Relaxed surfaces of CuHgPS4 (Pna21)

Miller indices refer to the conventional cell with roughly a = 12.7 Å, b = 7.4 Å, c = 6.1 Å. A slab's termination, or an adsorbate's site, needn't be the most stable one. Unless it was free, the lattice is the bulk crystal's, which may come from another functional.

A (100) slab (4 Cu, 4 Hg, 4 P and 16 S atoms), relaxed in r2SCAN:
28
Lattice="6.1449 0 0 0 7.4361 0 0 0 24.9233" pbc="T T F"
S 2.163 3.309 7.047
S 2.252 0.074 7.157
Cu 0.111 0.114 7.828
S 5.08 1.947 7.754
P 3.016 1.767 8.056
Hg 3.071 5.246 8.368
S 5.634 5.505 8.481
S 2.622 1.943 10.094
Hg 0.067 2.039 10.126
P 6.121 5.67 10.492
S 2.028 5.591 10.711
Cu 3.081 0.073 11.318
S 5.286 4.045 11.461
S 5.362 7.305 11.474
S 2.289 3.587 13.449
S 2.213 0.327 13.462
Cu 0.009 3.791 13.605
S 5.101 1.873 14.212
P 3.049 1.952 14.431
S 5.694 5.661 14.83
Hg 3.14 5.757 14.797
S 2.561 1.787 16.442
Hg 6.144 1.528 16.555
P 6.088 5.486 16.867
Cu 3.183 3.832 17.095
S 2.008 5.665 17.17
S 5.324 3.792 17.766
S 5.235 7.027 17.877

A (210) slab (12 Cu, 12 Hg, 12 P and 48 S atoms), relaxed in r2SCAN:
84
Lattice="6.1449 0 0 0 19.5849 0 0 0 27.9224" pbc="T T F"
S 5.669 8.689 7.154
S 5.682 18.559 7.226
S 2.225 1.487 7.602
Hg 3.489 9.522 7.682
S 2.045 11.471 7.825
Hg 3.276 18.788 7.795
Cu 0.105 0.954 8.098
S 5.429 5.517 8.499
S 5.238 15.526 8.533
S 2.047 7.426 8.678
P 6.13 7.391 8.698
Cu 3.265 5.614 8.917
P 6.077 17.28 8.882
S 2.012 17.013 8.966
S 5.079 2.387 9.26
S 5.007 12.126 9.261
P 3.039 2.112 9.433
P 2.949 12.054 9.572
S 2.099 3.914 9.726
S 2.194 13.924 9.891
Cu 6.047 13.986 10.05
S 5.317 8.09 10.503
S 5.37 18.042 10.677
Cu 3.075 18.178 10.664
Hg 0.017 10.451 10.845
S 2.611 0.843 11.006
S 2.561 10.58 10.977
Hg 0.045 0.888 11.196
Hg 3.136 4.762 11.989
S 5.672 4.716 12.068
S 5.634 14.626 12.218
Hg 3.094 14.738 12.211
Cu 6.141 6.949 12.331
S 2.277 7.196 12.372
S 2.169 17.123 12.517
Cu 3.062 11.243 13.086
S 5.342 11.281 13.287
S 5.264 1.686 13.419
P 6.093 13.157 13.605
P 6.125 3.552 13.718
S 2.031 3.33 13.833
S 2 13.086 13.87
S 5.103 7.964 14.09
S 5.072 17.792 14.052
P 3.052 7.742 14.204
P 3.021 17.721 14.318
S 2.192 9.608 14.504
S 2.269 0.012 14.636
Cu 6.135 0.05 14.836
S 5.242 13.755 15.406
S 5.349 4.097 15.55
Cu 3.069 4.345 15.592
Hg 0.021 16.14 15.711
S 2.562 16.253 15.704
Hg 0.064 6.531 15.933
S 2.6 6.577 15.854
Hg 3.117 10.405 16.726
S 5.634 0.713 16.945
S 5.683 10.45 16.917
Hg 3.09 0.843 17.077
S 2.297 12.836 17.245
Cu 0.003 12.701 17.258
S 2.244 3.203 17.419
Cu 2.975 16.893 17.872
S 5.267 16.955 18.031
S 5.171 7.379 18.197
P 6.021 18.825 18.351
P 6.111 9.182 18.489
S 2.006 8.906 18.662
S 1.935 18.752 18.661
Cu 0.192 5.68 19.006
P 3.005 13.599 19.041
S 5.085 13.866 18.957
P 3.058 3.903 19.225
S 5.119 3.867 19.244
S 2.356 5.777 19.424
S 2.165 15.352 19.39
Cu 3.178 10.34 19.825
Hg 0.203 12.09 20.128
S 5.117 19.407 20.097
Hg 0.416 1.772 20.24
S 5.297 9.807 20.32
S 2.609 12.32 20.697
S 2.596 2.604 20.768
